Relaxed structures: PtY on amorphous HfSiO4

The learned potential PET-MAD made the oxide and the electrode by melting and quenching. DFT then relaxed the atoms toward forces of 0.1 eV/Å.

A periodic stack of oxide and electrode (Hf19O76Pt25Si19Y25), relaxed in r2SCAN:
164
Lattice="10.5 0 0 0 10.5 0 0 0 26.1089" pbc="T T T"
O 1.092 0.938 0.156
Si 10.178 1.695 0.429
O 7.289 7.545 0.392
O 2.237 9.176 0.498
Hf 9.357 8.467 0.807
O 5.234 9.408 0.759
O 10.235 6.719 1.005
O 4.114 6.793 1.095
O 5.958 4.969 1.361
Si 6.456 8.573 1.373
Hf 5.803 0.925 1.458
O 7.592 9.768 1.627
O 3.655 0.968 1.734
O 3.313 4.299 1.924
Si 4.454 5.468 1.912
O 10.038 1.75 2.029
Hf 1.803 10.334 1.982
O 8.769 4.697 2.058
O 10.282 9.646 2.177
Si 9.698 5.977 2.332
O 7.483 1.664 2.638
O 5.344 2.621 2.591
Hf 7.111 3.745 2.591
O 8.734 7.275 2.82
Hf 3.438 2.578 2.913
O 6.251 7.992 2.886
Hf 8.973 0.47 3.224
O 2.462 9.016 3.302
O 0.329 5.768 3.442
O 4.693 5.742 3.515
O 1.818 1.206 3.671
Si 7.595 7.901 3.799
O 7.117 4.387 4.417
O 8.131 9.318 4.353
O 3.816 2.073 4.849
Si 2.595 8.616 4.842
Si 4.173 6.08 5.003
O 9.385 0.963 5.14
O 7.438 6.958 5.085
Si 2.539 1.138 5.162
O 3.9 7.68 5.153
O 2.8 5.264 5.309
Hf 0.934 5.819 5.294
O 1.292 7.806 5.378
O 10.149 4.133 5.597
Si 6.931 5.485 5.585
O 2.902 10.067 5.649
O 5.372 5.6 6.001
O 1.639 1.73 6.34
Hf 10.23 1.823 6.736
Y 8.635 9.369 6.669
O 7.904 5.19 6.843
Si 9.461 4.71 6.964
O 0.031 5.93 7.246
O 9.415 3.374 7.861
Pt 6.352 8.662 8.008
Y 3.832 9.902 8.032
Pt 9.908 0.172 8.75
Pt 4.224 7.248 9.02
Y 1.456 6.269 9.237
Pt 1.487 9.08 9.236
Y 4.67 3.495 9.653
Pt 1.742 3.49 9.827
Y 7.092 10.441 9.925
Y 9.424 2.792 9.992
Y 6.87 6.623 10.054
Pt 4.57 0.848 10.531
Pt 9.629 5.668 10.741
Y 1.848 0.868 10.817
Pt 7.114 4.03 11.072
Y 9.865 8.559 11.06
Pt 3.716 5.461 11.256
Y 4.097 8.496 11.467
Pt 1.533 7.089 12.118
Pt 7.341 8.647 12.231
Y 1.365 4.153 12.447
Pt 5.777 6.403 12.767
Pt 9.1 3.068 12.85
Pt 5.521 0.245 12.962
Y 5.478 3.269 13.295
Y 8.467 5.852 13.266
Pt 0.773 1.284 13.371
Y 8.406 0.506 13.855
Y 1.118 8.973 14.16
Y 3.515 6.221 14.274
Pt 0.583 5.924 14.751
Pt 8.975 8.329 14.806
Y 3.357 0.844 14.88
Pt 2.968 3.689 14.988
Y 6.128 8.533 15.052
Pt 7.454 3.984 15.343
Pt 6.172 1.274 15.431
Y 10.418 3.185 15.4
Pt 3.343 8.479 15.832
Pt 0.521 0.509 16.336
Y 8.759 6.089 16.669
Pt 8.448 1.832 16.849
Pt 0.568 7.936 16.78
Y 5.141 3.351 17.057
O 7.094 7.603 17.212
Pt 2.176 2.495 17.324
Y 1.931 5.432 17.366
Y 8.886 9.655 17.526
Y 2.295 9.796 18.065
Si 6.786 7.77 18.777
Y 10.252 2.598 18.91
O 6.961 9.37 19.071
O 5.394 7.274 19.385
O 4.146 10.444 19.445
O 5.894 4.11 19.534
O 8.049 7.03 19.582
O 2.448 6.001 19.664
Hf 4.482 5.589 19.761
O 9.82 9.06 19.803
O 8.353 3.031 20.213
O 6.162 1.605 20.328
O 1.767 10.197 20.347
Si 9.311 7.641 20.403
Si 6.72 3.11 20.502
O 10.46 6.538 20.517
Si 3.145 0.515 20.608
Hf 5.945 10.197 20.563
O 2.909 2.06 20.935
O 1.005 4.177 20.878
Si 1.348 5.758 20.861
O 0.077 1.623 21.135
Hf 10.494 10.059 21.508
O 4.456 5.412 21.666
O 4.081 10.397 21.869
Hf 8.783 2.134 22.022
O 8.986 8.167 21.959
O 6.436 8.86 21.982
O 6.837 3.26 22.149
Hf 1.561 2.791 22.27
O 1.884 6.266 22.317
O 1 8.883 22.842
Si 7.621 8.331 22.921
O 10.053 3.253 23.243
O 2.198 1.009 23.329
Si 3.757 0.486 23.385
O 10.116 0.369 23.537
O 2.682 3.802 23.457
Hf 3.722 5.437 23.496
O 7.504 6.89 23.624
O 4.845 1.595 23.675
O 7.843 1.515 23.779
Hf 0.904 7.148 23.986
O 7.9 9.403 24.141
Hf 6.276 2.807 24.217
Si 8.725 0.272 24.35
O 3.595 9.788 24.444
O 5.302 4.531 24.498
O 10.2 5.571 24.512
O 5.008 7.039 24.489
Si 9.561 4.121 24.595
O 7.903 4.272 24.749
Hf 1.418 9.932 24.68
O 2.521 6.365 24.879
Hf 6.6 6.039 25.129
O 10.308 8.621 25.219
Hf 3.552 7.986 25.642
O 10.019 3.131 25.824
O 9.055 0.6 25.916
O 6.241 1.973 26.071

A periodic stack of oxide and electrode (Hf19O76Pt25Si19Y25), relaxed in r2SCAN:
164
Lattice="10.5 0 0 0 10.5 0 0 0 26.1772" pbc="T T T"
O 1.52 7.354 0.142
O 2.197 10.323 0.251
O 3.423 4.987 0.437
O 5.122 0.317 0.584
O 9.104 1.054 0.571
O 1.286 3.457 0.593
O 6.458 5.641 0.911
O 7.496 8.317 0.977
Hf 5.687 8.922 1.042
Hf 0.81 9.128 0.978
O 3.67 2.304 1.101
Hf 8.456 6.651 1.141
Si 2.762 3.709 1.166
O 10.124 5.397 1.571
O 6.438 3.22 2.041
Si 9.506 1.272 2.15
O 9.858 8.049 2.178
O 0.366 0.361 2.274
Hf 5.33 1.634 2.281
Si 6.466 4.818 2.339
O 9.691 2.799 2.58
O 4.695 8.056 2.567
O 2.809 4.031 2.743
O 2.132 8.94 2.674
O 6.231 10.241 2.721
O 7.907 5.407 2.862
O 8.48 0.644 3.243
Si 3.426 8.326 3.439
Hf 9.763 4.585 3.462
O 5.372 5.106 3.541
Si 9.652 8.128 3.818
Si 7.405 10.069 3.844
Hf 1.493 0.005 3.997
O 8.067 8.576 3.996
O 1.937 1.938 4.137
O 5.03 1.74 4.16
Si 2.301 3.509 4.173
O 10.047 6.669 4.389
O 3.007 7.077 4.37
O 1.024 4.421 4.533
O 0.002 9.315 4.514
O 3.529 9.65 4.492
Si 5.019 4.615 5.052
O 3.536 3.882 5.215
O 9.092 4.432 5.32
O 6.854 10.4 5.333
O 6.186 3.676 5.641
Si 3.258 6.794 5.939
Hf 5.801 1.604 6.111
O 4.705 5.968 6.054
Si 3.299 9.836 6.142
O 1.805 10.45 6.092
Hf 10.472 5.645 6.311
O 2.085 5.969 6.626
O 3.369 8.275 6.688
O 4.329 0.347 6.794
Y 8.084 3.805 7.137
Y 7.634 9.196 7.324
Y 0.133 0.591 7.595
Y 2.853 4.099 7.961
Pt 8.543 6.458 7.968
Pt 7.756 1.239 8.207
Pt 0.224 3.529 8.209
Pt 10.356 8.327 8.333
Pt 5.585 3.165 8.475
Y 5.736 6.181 8.539
Y 2.599 8.286 9.118
Pt 5.444 8.919 9.181
Y 4.186 0.918 9.315
Pt 1.486 1.057 9.851
Pt 7.572 4.692 10.002
Y 0.067 5.847 10.034
Pt 3.329 5.808 10.18
Pt 7.77 7.576 10.462
Y 9.46 2.651 10.822
Pt 1.939 3.523 10.757
Y 7.108 0.058 10.903
Y 10.338 9.411 10.96
Y 5.134 3.687 11.234
Pt 3.034 9.752 11.558
Y 5.1 7.688 11.709
Pt 1.646 7.479 11.91
Pt 4.935 1.031 12.266
Pt 10.396 4.798 12.621
Pt 9.284 0.677 12.844
Y 7.747 5.616 12.76
Y 2.024 1.578 12.889
Pt 7.25 2.696 12.943
Pt 7.782 8.579 13.099
Y 2.536 5.185 13.23
Pt 4.784 6.396 14.233
Y 10.339 7.586 14.181
Y 3.388 9.151 14.371
Y 6.935 0.417 14.526
Y 9.734 2.977 14.646
Pt 0.484 0.134 14.799
Pt 4.261 1.262 14.991
Y 5.773 3.877 15.093
Pt 2.787 3.503 15.421
Pt 8.542 5.483 15.613
Y 6.857 7.516 15.55
Pt 0.738 5.251 15.744
Pt 1.533 8.611 16.344
Y 3.131 6.259 16.581
Y 2.068 1.021 16.754
Y 10.214 7.053 17.718
O 0.892 1.014 19.234
O 0.379 8.733 19.317
O 0.219 3.591 19.875
O 10.313 6.221 19.886
Si 0.369 10.184 20.089
O 8.188 4.534 20.221
Si 1.104 2.312 20.298
O 2.7 2.643 20.304
O 5.443 2.733 20.328
Si 9.756 4.79 20.46
O 9.351 10.241 20.67
Hf 1.049 7.649 20.951
Si 4.104 2.227 21.062
O 3.074 7.977 21.127
Hf 6.508 4.178 21.225
O 4.006 0.628 21.309
O 5.24 5.664 21.257
O 1.44 9.752 21.278
O 0.496 1.616 21.632
O 1.86 5.872 21.832
O 9.984 4.859 22.086
Hf 3.849 6.534 22.278
Hf 3.331 9.693 22.415
Hf 8.789 9.673 22.439
O 4.262 3.051 22.486
O 7.115 0.238 22.601
O 10.355 8.066 22.577
O 7.634 8.057 22.656
O 1.625 3.466 22.775
Si 0.951 4.882 22.761
O 4.93 8.234 22.907
O 7.083 4.09 23.069
Hf 0.982 1.728 23.542
Si 6.392 7.97 23.676
O 2.246 0.199 23.757
O 2.428 7.622 23.825
O 9.61 0.448 23.898
O 3.641 5.188 23.884
O 4.817 0.453 24.011
Si 3.9 3.553 23.99
Si 6.428 0.286 24.054
O 0.792 5.387 24.314
O 6.267 6.53 24.378
Hf 0.339 7.531 24.514
O 2.779 2.562 24.674
O 6.61 9.259 24.716
O 10.074 2.578 24.841
O 7.349 1.346 24.921
Hf 6.728 4.635 24.94
O 5.178 3.394 24.974
Si 8.968 1.37 25.154
O 9.331 6.454 25.503
Hf 3.205 6.643 25.53
O 10.237 9.064 25.52
Hf 3.547 0.894 25.621
O 8.315 4.032 25.914
Hf 10.248 4.473 25.963
O 4.439 8.003 25.993

A periodic stack of oxide and electrode (Hf19O76Pt25Si19Y25), relaxed in r2SCAN:
164
Lattice="10.5 0 0 0 10.5 0 0 0 25.7344" pbc="T T T"
O 5.633 9.324 0.071
Hf 1.232 2.064 0.326
O 3.335 5.289 0.454
O 9.78 1.872 0.553
Si 1.985 8.737 0.623
Hf 10.116 6.105 0.707
O 1.106 7.448 0.97
O 8.088 9.504 1.014
O 1.213 10.095 1.268
O 5.409 7.006 1.38
Si 5.061 8.596 1.414
O 3.447 8.755 1.354
O 8.726 6.929 1.677
O 7.532 2.861 1.962
O 0.194 4.7 2.034
O 2.191 2.342 2.057
Hf 4.306 5.586 2.053
O 4.675 3.403 2.305
O 5.867 9.105 2.726
Si 6.252 3.336 2.84
Hf 8.179 8.518 2.774
Si 3.495 2.288 2.939
Si 0.642 10.121 2.87
O 4.335 0.953 3.061
O 10.419 1.033 3.2
O 6.32 4.945 3.213
O 10.063 8.969 3.158
O 3.093 6.289 3.381
O 7.744 0.07 3.599
Hf 8.658 1.782 3.627
Si 10.423 4.845 3.597
O 1.98 9.953 3.773
O 8.831 4.625 3.881
O 6.41 2.415 4.135
Hf 5.755 0.113 4.217
O 0.531 6.225 4.188
O 7.632 7.068 4.2
Si 7.492 5.502 4.321
O 3.167 2.903 4.434
O 0.615 3.645 4.477
Si 2.074 6.487 4.632
O 4.354 9.335 5.056
Si 2.731 9.432 5.115
Si 2.001 3.638 5.306
O 2.19 7.904 5.346
O 8.459 1.921 5.542
O 2.474 5.195 5.611
O 7.123 4.843 5.766
O 5.322 1.101 6.041
O 2.37 10.459 6.331
Hf 6.552 2.905 6.447
O 1.939 2.93 6.756
Hf 3.625 1.581 7.064
Y 8.623 0.425 7.169
O 4.726 3.353 7.246
Y 5.488 9.148 7.291
Y 8.343 5.59 7.782
Y 3.296 5.067 8.026
Pt 0.857 6.745 8.382
Y 1.556 9.548 8.447
Pt 8.013 2.796 8.598
Y 0.378 3.065 8.633
Pt 3.592 7.694 8.747
Pt 6.276 6.94 8.92
Pt 4.087 0.363 9.223
Pt 6.903 0.166 9.478
Pt 9.795 0.667 9.656
Y 8.722 8.368 9.86
Y 5.484 2.743 10.014
Pt 9.839 5.339 10.144
Pt 2.182 3.911 10.519
Pt 4.502 5.6 10.522
Y 5.28 8.694 10.973
Y 1.842 6.762 11.069
Pt 0.6 9.319 11.183
Y 7.246 5.541 11.279
Y 2.251 1.221 11.381
Y 9.927 3.365 12.131
Pt 4.84 0.955 12.361
Y 7.674 0.353 12.491
Pt 3.046 9.137 12.627
Pt 6.75 3.098 12.718
Y 3.914 4.106 12.82
Pt 7.175 7.865 12.905
Pt 10.467 0.718 13.155
Y 9.825 7.963 13.285
Pt 1.839 7.1 14.189
Pt 2.195 2.355 14.38
Pt 10.481 5.083 14.449
Y 4.681 7.32 14.414
Y 7.702 5.026 14.711
Pt 5.715 9.861 14.676
Y 2.182 10.078 14.986
Y 5.092 2 15.083
Y 9.997 2.28 15.464
Pt 9.791 9.794 15.508
Pt 5.08 4.823 15.649
Pt 7.424 7.833 15.734
Y 2.339 4.871 15.992
Pt 7.423 2.694 16.591
Y 10.16 7.227 16.661
Y 7.39 10.372 16.916
Pt 8.796 4.829 17.478
O 1.634 6.144 17.654
Y 6.463 6.288 17.783
O 0.366 7.74 19.128
Si 1.221 6.338 19.166
O 6.429 9.607 19.384
O 3.656 10.486 19.556
O 0.34 5.057 19.72
O 9.049 9.407 19.729
O 7.654 7.097 19.834
Hf 8.637 5.122 20.016
O 1.08 10.17 19.983
O 2.048 2.221 20.095
O 4.647 7.949 20.138
Si 7.652 8.696 20.121
Si 4.887 9.54 20.103
O 6.86 4.364 20.225
Si 0.047 8.949 20.212
Si 2.339 0.641 20.313
O 2.33 6.306 20.337
Hf 1.779 4.101 20.944
O 3.752 4.498 21.023
O 9.522 3.565 21.375
O 8.272 1.011 21.532
Hf 3.914 6.771 21.636
O 5.052 10.153 21.602
Hf 5.558 3.977 21.652
O 0.036 8.28 21.686
O 7.395 8.884 21.738
O 2.575 0.55 22.002
Si 9.243 2.126 22.101
O 2.691 8.384 22.111
O 0.146 1.339 22.233
O 6.234 2.293 22.286
O 0.722 5.385 22.322
O 5.66 5.883 22.279
O 8.34 5.852 22.453
Hf 6.674 0.445 22.564
O 2.025 3.086 22.744
Si 1.581 1.528 22.909
Hf 6.968 7.303 22.915
Hf 1.157 7.283 23.045
O 5.051 8.135 23.195
O 2.886 6.115 23.349
Hf 9.646 4.777 23.437
Hf 3.708 9.568 23.382
O 8.864 2.746 23.609
O 4.618 3.68 23.641
O 4.732 0.809 23.911
O 7.479 0.069 24.354
O 1.606 0.964 24.396
O 10.373 6.534 24.411
Hf 2.855 4.417 24.496
Si 4.807 2.312 24.588
O 7.554 7.94 24.639
O 2.242 8.771 24.71
O 1.002 3.833 25.088
O 6.208 2.49 25.361
O 3.422 2.565 25.426
O 8.808 4.644 25.396
Si 7.248 9.35 25.412
Hf 8.192 2.764 25.611

A periodic stack of oxide and electrode (Hf19O76Pt25Si19Y25), relaxed in r2SCAN:
164
Lattice="10.5 0 0 0 10.5 0 0 0 25.8046" pbc="T T T"
O 3.752 3.645 0.211
O 9.701 6.896 0.228
Si 10.437 1.804 0.334
O 1.511 4.97 0.291
O 10.426 0.161 0.48
O 3.367 10.405 0.545
O 6.4 2.839 0.578
Hf 4.697 1.835 0.789
Si 7.92 3.073 1.012
O 8.303 4.623 1.068
Hf 0.929 6.733 1.062
O 7.038 7.692 1.151
O 0.47 2.539 1.679
O 9.405 8.825 1.749
O 1.542 8.866 1.698
Hf 2.265 3.708 1.832
O 3.083 6.017 1.831
O 4.356 8.5 1.943
Si 3.12 9.506 1.909
Si 0.141 9.813 1.909
Hf 8.565 6.306 2.086
O 5.789 0.839 2.17
O 3.263 2.069 2.206
O 8.176 2.184 2.445
O 10.465 6.17 2.691
O 0.181 0.32 3.098
Si 6.862 1.447 3.22
Hf 5.913 8.289 3.203
O 3.834 4.242 3.356
Si 3.689 5.863 3.418
O 2.974 10.161 3.357
O 1.405 3.69 3.649
O 7.815 5.149 3.565
O 5.135 6.557 3.594
O 7.917 7.774 3.666
Hf 10.445 2.23 3.822
O 7.361 0.063 3.966
O 6.425 2.497 4.324
O 2.524 6.291 4.456
Hf 3.139 2.8 4.738
O 5.029 9.161 4.684
O 10.387 8.614 4.791
Si 3.718 10.094 4.828
O 9.809 3.997 4.886
O 1.401 1.532 5
Si 8.475 4.952 4.987
Si 8.926 7.977 4.957
O 4.098 1.094 5.238
O 9.376 0.942 5.291
Hf 0.959 5.341 5.398
O 9.17 6.412 5.441
Si 7.964 0.131 5.504
Hf 0.667 10.247 5.745
O 2.608 9.45 5.841
O 8.127 9.048 5.925
O 4.448 3.595 6.063
O 2.027 3.884 6.08
O 7.648 4.363 6.226
Hf 6.247 2.899 6.356
O 7.025 0.892 6.577
Y 2.623 8.119 7.828
Y 3.234 3.935 7.98
Pt 0.751 5.875 7.982
Pt 0.417 10.032 8.255
Y 8.897 4.072 8.527
Pt 0.735 2.284 8.65
Y 6.739 0.506 8.854
Pt 6.147 3.352 8.916
Y 5.583 6.25 9.282
Y 2.836 0.54 9.575
Y 9.305 7.712 9.678
Pt 4.911 9.033 9.692
Pt 2.753 6.04 9.857
Pt 1.283 8.549 10.404
Pt 4.305 2.675 10.643
Pt 7.709 5.401 10.738
Y 9.947 0.906 10.803
Pt 7.418 2.226 11.139
Y 1.711 3.591 11.132
Pt 7.734 9.709 11.284
Pt 0.707 6.16 11.842
Y 3.553 7.712 11.934
Pt 2.235 0.049 12.226
Y 5.028 0.529 12.279
Y 5.636 4.216 12.617
Y 9.154 4.084 12.722
Y 7.349 7.403 12.783
Y 0.183 8.804 13.121
Pt 0.401 1.904 13.321
Pt 3.25 2.763 13.485
Y 8.043 0.711 13.812
Y 1.957 5.28 14.27
Pt 5.035 6.454 14.287
Pt 9.828 6.293 14.47
Pt 2.685 8.176 14.552
Pt 7.314 3.264 15.004
Pt 5.437 1.203 15.094
Y 2.487 0.509 15.181
Pt 8.271 8.558 15.28
Pt 10.202 10.462 15.461
Y 5.438 8.977 15.648
Y 4.617 3.931 15.821
Y 10.017 2.815 15.866
Y 7.522 5.886 15.912
Y 0.627 7.89 16.528
Pt 2.293 2.957 16.742
Pt 3.337 6.418 16.675
Pt 3.207 9.182 17.3
Y 4.098 1.119 18.193
Y 2.699 4.751 18.842
O 0.077 8.391 18.784
O 8.37 9.974 19.403
O 6.352 1.346 19.473
O 4.478 3.115 19.61
Si 9.793 9.426 19.848
O 0.786 5.907 20.061
Si 0.755 7.495 20.054
Si 7.088 0.074 20.216
Si 5.87 2.672 20.346
O 5.927 9.435 20.251
O 3.212 0.892 20.392
O 0.293 0.008 20.479
O 1.633 3.497 20.519
O 7.099 3.69 20.542
O 2.034 8.267 20.608
O 9.883 8.112 20.969
O 3.648 4.981 21.204
Hf 2.045 10.153 21.302
Hf 3.247 2.747 21.417
O 4.787 7.412 21.505
O 7.545 0.496 21.692
Si 5.834 8.631 21.662
O 5.289 2.281 21.846
Hf 0.699 4.731 21.846
O 7.31 8.063 21.96
Si 4.512 5.948 22.134
O 9.147 5.436 22.265
Hf 7.502 4.244 22.385
O 2.002 1.277 22.663
O 10.36 3.074 22.725
O 5.87 5.303 22.713
Hf 8.952 7.431 22.795
O 5.29 9.727 22.775
O 0.982 6.604 22.855
O 2.232 3.72 23.114
O 2.552 8.932 23.184
Si 1.175 2.48 23.44
Hf 6.697 0.951 23.469
O 3.538 6.324 23.475
O 7.447 2.751 23.558
Si 2.189 7.364 23.597
O 9.863 8.717 23.948
O 7.588 7.386 24.515
Hf 4.042 9.739 24.479
O 4.921 1.031 24.631
O 7.616 10.323 24.797
O 1.031 2.084 24.98
O 5.176 8.358 25.11
O 2.252 7.367 25.227
Si 6.303 7.269 25.534
Hf 3.575 5.538 25.579
Hf 8.766 8.885 25.56
O 5.509 5.89 25.676
O 8.977 2.338 25.794

A periodic stack of oxide and electrode (Hf19O76Pt25Si19Y25), relaxed in r2SCAN:
164
Lattice="10.5 0 0 0 10.5 0 0 0 25.905" pbc="T T T"
O 3.335 0.796 0.056
Hf 8.01 6.173 0.151
O 1.123 9.883 0.163
O 9.826 2.859 0.419
O 4.141 8.403 0.375
O 6.64 4.825 0.551
Si 5.421 3.89 1.009
O 3.965 4.729 1.045
O 9.098 0.058 1.27
Hf 0.592 6.798 1.454
O 7.206 7.465 1.633
O 2.7 6.716 1.664
Hf 7.457 9.428 1.847
Si 1.398 9.993 1.785
O 9.319 5.876 1.922
O 5.6 9.972 1.947
Si 4.31 8.965 1.956
Hf 9.639 1.866 2.059
O 1.294 4.7 2.128
Si 2.849 5.177 2.214
O 0.46 8.763 2.341
O 2.906 9.706 2.256
O 0.917 0.879 2.475
O 5.699 3.414 2.52
O 7.812 1.936 2.933
O 4.649 7.878 3.102
O 0.8 6.722 3.532
Si 6.921 3.138 3.564
Hf 7.566 6.629 3.57
O 8.373 8.654 3.577
O 10.337 2.85 3.684
O 7.875 4.489 3.742
O 3.477 4.882 3.659
Hf 10.272 4.907 3.748
Hf 10.278 8.218 4.349
Hf 1.319 1.703 4.709
O 9.174 6.433 4.746
O 3.248 1.974 4.86
O 6.271 2.926 5.049
O 6.278 6.709 5.007
O 0.638 10.202 5.042
O 1.22 4.591 5.063
Si 2.748 5.074 5.131
Hf 4.545 7.734 5.116
O 3.897 9.645 5.146
O 2.999 6.623 5.498
Hf 4.637 2.522 6.203
O 3.456 4.197 6.288
O 0.258 8.116 6.302
O 0.908 2.111 6.475
Si 0.574 9.734 6.683
Si 3.761 9.854 6.742
Y 7.605 4.424 6.763
O 4.501 8.458 7.212
O 4.406 0.753 7.272
O 2.176 9.848 7.258
Pt 9.322 10.489 7.942
Pt 7.514 1.893 8.254
Y 10.452 2.396 8.382
Pt 5.5 4.053 8.471
Y 2.634 4.516 8.512
Y 9.789 7.664 8.463
Pt 10.015 5.016 8.906
Pt 7.356 6.133 8.925
Y 4.708 7.223 9.109
Y 4.9 1.441 9.59
Y 1.571 9.905 9.638
Pt 1.824 6.955 9.845
Pt 2.164 2.254 10.219
Y 7.81 3.722 10.426
Y 8.413 0.132 10.72
Pt 5.739 9.269 10.684
Pt 3.525 4.954 11.226
Y 7.719 7.327 11.447
Pt 10.375 8.334 11.386
Pt 10.196 2.212 11.486
Pt 3.411 10.415 11.711
Y 0.638 5.102 11.795
Pt 6.086 2.107 12.141
Y 3.062 7.604 12.462
Y 3.347 2.469 12.957
Pt 8.466 5.11 13.065
Y 0.852 10.476 13.103
Y 5.58 4.875 13.184
Y 5.791 10.035 13.417
Pt 8.697 9.408 13.46
Y 8.395 2.103 13.846
Pt 0.752 2.737 14.064
Pt 2.645 5.166 14.141
Pt 0.195 7.493 14.206
Pt 4.947 7.488 14.775
Pt 3.17 10.159 14.777
Y 7.738 7.171 15.031
Pt 5.312 2.109 15.292
Pt 7.468 4.28 15.557
Y 10.41 4.856 15.557
Pt 7.492 0.108 15.758
Y 2.375 7.471 15.892
Y 2.477 2.14 16.33
Y 10.006 9.61 16.286
Y 4.948 5.049 16.452
Pt 10.164 1.774 16.582
Y 5.093 9.896 16.713
Pt 2.345 4.893 17.118
Y 7.702 2.432 17.6
O 5.197 5.697 18.587
O 9.913 9.387 18.555
O 7.821 7.447 18.814
Hf 10.469 0.801 19.301
O 1.862 1.332 19.347
Si 9.141 8.207 19.406
Hf 3.483 5.04 19.532
O 7.698 4.354 19.664
O 9.11 2.224 19.784
Hf 6.713 6.064 19.829
O 10.232 7.084 19.755
O 3.703 3.132 19.886
O 2.01 6.002 20.362
Si 2.941 1.829 20.455
Si 8.927 3.671 20.5
O 10.273 4.544 20.452
Si 0.458 6.01 20.71
O 8.672 9.036 20.727
O 4.017 0.66 20.778
O 6.056 9.156 21.094
O 4.991 5.735 21.152
O 0.186 0.21 21.308
O 7.397 6.894 21.538
Si 7.437 8.495 21.609
O 2.202 2.196 21.863
O 6.667 1.582 22.014
Hf 5.32 0.191 22.117
O 8.438 3.551 22.061
O 0.272 6.402 22.268
O 3.184 4.479 22.39
Si 4.684 5.087 22.626
Si 7.084 2.925 22.805
O 5.836 3.952 22.849
Si 0.48 10.425 22.843
Si 2.238 3.322 23.017
O 7.64 9.1 23.125
O 2.048 10.383 23.272
O 0.725 3.696 23.364
O 10.423 8.964 23.531
O 4.502 1.048 23.797
O 5.193 9.18 23.903
O 10.12 0.859 23.97
O 4.495 5.919 24.012
Hf 0.397 6.993 24.084
O 7.724 2.692 24.26
O 2.362 7.883 24.312
Hf 9.601 3.345 24.436
Si 6.689 8.71 24.397
O 2.919 2.985 24.466
O 9.321 5.34 24.716
Hf 3.262 9.768 24.68
O 6.879 7.176 24.789
Si 4.002 1.949 25.056
Hf 9.666 9.851 25.298
O 1.413 5.972 25.544
Hf 3.373 6.616 25.487
O 7.49 9.548 25.588
O 9.788 7.744 25.793
O 5.174 2.704 25.863
